Relaxed crystal structures

K2Cu3CoS4 (C222), relaxed in r2SCAN:
{"group": "C222", "cell": {"a": 13.01, "b": 5.45, "c": 5.423}, "sites": [["Co", "2a", 0, 0, 0], ["Cu", "2b", 0, 0.5, 0], ["Cu", "2c", 0.5, 0, 0.5], ["Cu", "2d", 0, 0, 0.5], ["K", "4k", 0.25, 0.25, 0.7472], ["S", "8l", 0.1018, 0.2427, 0.2442]]}

K3Cu4Fe2S6 (C2/m), relaxed in r2SCAN:
{"group": "C2/m", "cell": {"a": 5.486, "b": 16.117, "c": 7.143, "beta": 112.22}, "sites": [["Fe", "4g", 0, 0.0824, 0], ["Cu", "4g", 0, 0.2518, 0], ["Cu", "4g", 0, 0.4153, 0], ["S", "4i", 0.3508, 0, 0.2077], ["S", "8j", 0.8619, 0.1642, 0.2065], ["K", "2c", 0, 0, 0.5], ["K", "4h", 0, 0.3313, 0.5]]}

KCuFeS2 (Cm), relaxed in r2SCAN:
{"group": "Cm", "cell": {"a": 10.777, "b": 10.771, "c": 7.213, "beta": 111.9}, "sites": [["Fe", "4b", 0.123, 0.1204, 0], ["Fe", "4b", 0.8824, 0.1208, 0.001], ["Cu", "4b", 0.3842, 0.1213, 0.0132], ["Cu", "4b", 0.6269, 0.1216, 0.0154], ["S", "2a", 0.0611, 0, 0.233], ["S", "2a", 0.5589, 0, 0.2301], ["S", "4b", 0.3026, 0.2496, 0.2011], ["S", "2a", 0.2008, 0, 0.7979], ["S", "2a", 0.7036, 0, 0.8013], ["S", "4b", 0.9517, 0.2488, 0.7971], ["K", "2a", 0.3832, 0, 0.512], ["K", "2a", 0.873, 0, 0.496], ["K", "4b", 0.1287, 0.253, 0.5058]]}

K4Cu4Fe3S8 (I222), relaxed in r2SCAN:
{"group": "I222", "cell": {"a": 10.852, "b": 5.433, "c": 13.086}, "sites": [["Fe", "2a", 0, 0, 0], ["Fe", "4e", 0.25, 0, 0], ["Cu", "2b", 0.5, 0, 0], ["Cu", "2c", 0, 0, 0.5], ["Cu", "4f", 0.2581, 0, 0.5], ["S", "8k", 0.1261, 0.2368, 0.1017], ["S", "8k", 0.3712, 0.2481, 0.8977], ["K", "8k", 0.376, 0.2449, 0.2483]]}

K4Cu4Co3S8 (P1), relaxed in r2SCAN:
{"group": "P1", "cell": {"a": 8.59, "b": 7.625, "c": 7.045, "alpha": 105.56, "beta": 111.41, "gamma": 62.99}, "sites": [["Co", "1a", 0, 0.76, 0], ["Co", "1a", 0.2405, 0.8967, -0.0216], ["Co", "1a", 0.7522, 0.1328, -0.0215], ["Cu", "1a", 0.2278, 0.3774, -0.0241], ["Cu", "1a", 0.7541, 0.6144, -0.0099], ["Cu", "1a", 0.5033, 0.0074, -0.0192], ["Cu", "1a", 0.4966, 0.5042, -0.0177], ["S", "1a", 0.0466, 0.0337, 0.172], ["S", "1a", 0.0488, 0.543, 0.1939], ["S", "1a", 0.5368, 0.7913, 0.1864], ["S", "1a", 0.5633, 0.2761, 0.1863], ["S", "1a", 0.2042, 0.0968, 0.769], ["S", "1a", 0.6888, 0.353, 0.7757], ["S", "1a", 0.7092, 0.8528, 0.7875], ["S", "1a", 0.1871, 0.6197, 0.7928], ["K", "1a", 0.3702, 0.1981, 0.4814], ["K", "1a", 0.8741, 0.4422, 0.4889], ["K", "1a", 0.8723, 0.9489, 0.485], ["K", "1a", 0.3778, 0.692, 0.4864]]}

K3Cu4Co2S6 (C2/m), relaxed in r2SCAN:
{"group": "C2/m", "cell": {"a": 5.435, "b": 16.339, "c": 7.076, "beta": 112.52}, "sites": [["Co", "4g", 0, 0.0869, 0], ["Cu", "4g", 0, 0.2545, 0], ["Cu", "4g", 0, 0.4165, 0], ["S", "4i", 0.3349, 0, 0.1963], ["S", "8j", 0.8607, 0.1648, 0.2064], ["K", "2c", 0, 0, 0.5], ["K", "4h", 0, 0.3319, 0.5]]}

Rb3Cu3Co2S6 (C2), relaxed in r2SCAN:
{"group": "C2", "cell": {"a": 5.501, "b": 16.375, "c": 7.207, "beta": 112.32}, "sites": [["Co", "2a", 0, 0.082, 0], ["Co", "2a", 0, 0.9117, 0], ["Cu", "2a", 0, 0.2477, 0], ["Cu", "2a", 0, 0.7361, 0], ["Cu", "2a", 0, 0.4206, 0], ["S", "4c", 0.3225, -0.0036, 0.1848], ["S", "4c", 0.8596, 0.162, 0.1921], ["S", "4c", 0.8511, 0.8329, 0.1913], ["Rb", "2b", 0, -0.0019, 0.5], ["Rb", "2b", 0, 0.3289, 0.5], ["Rb", "2b", 0, 0.6642, 0.5]]}

Cs4Cu4Fe3S8 (I222), relaxed in r2SCAN:
{"group": "I222", "cell": {"a": 11.129, "b": 5.577, "c": 14.126}, "sites": [["Fe", "2a", 0, 0, 0], ["Fe", "4e", 0.2512, 0, 0], ["Cu", "2b", 0.5, 0, 0], ["Cu", "2c", 0, 0, 0.5], ["Cu", "4f", 0.2571, 0, 0.5], ["S", "8k", 0.1277, 0.2341, 0.0907], ["S", "8k", 0.3715, 0.2482, 0.909], ["Cs", "8k", 0.3767, 0.2449, 0.2483]]}
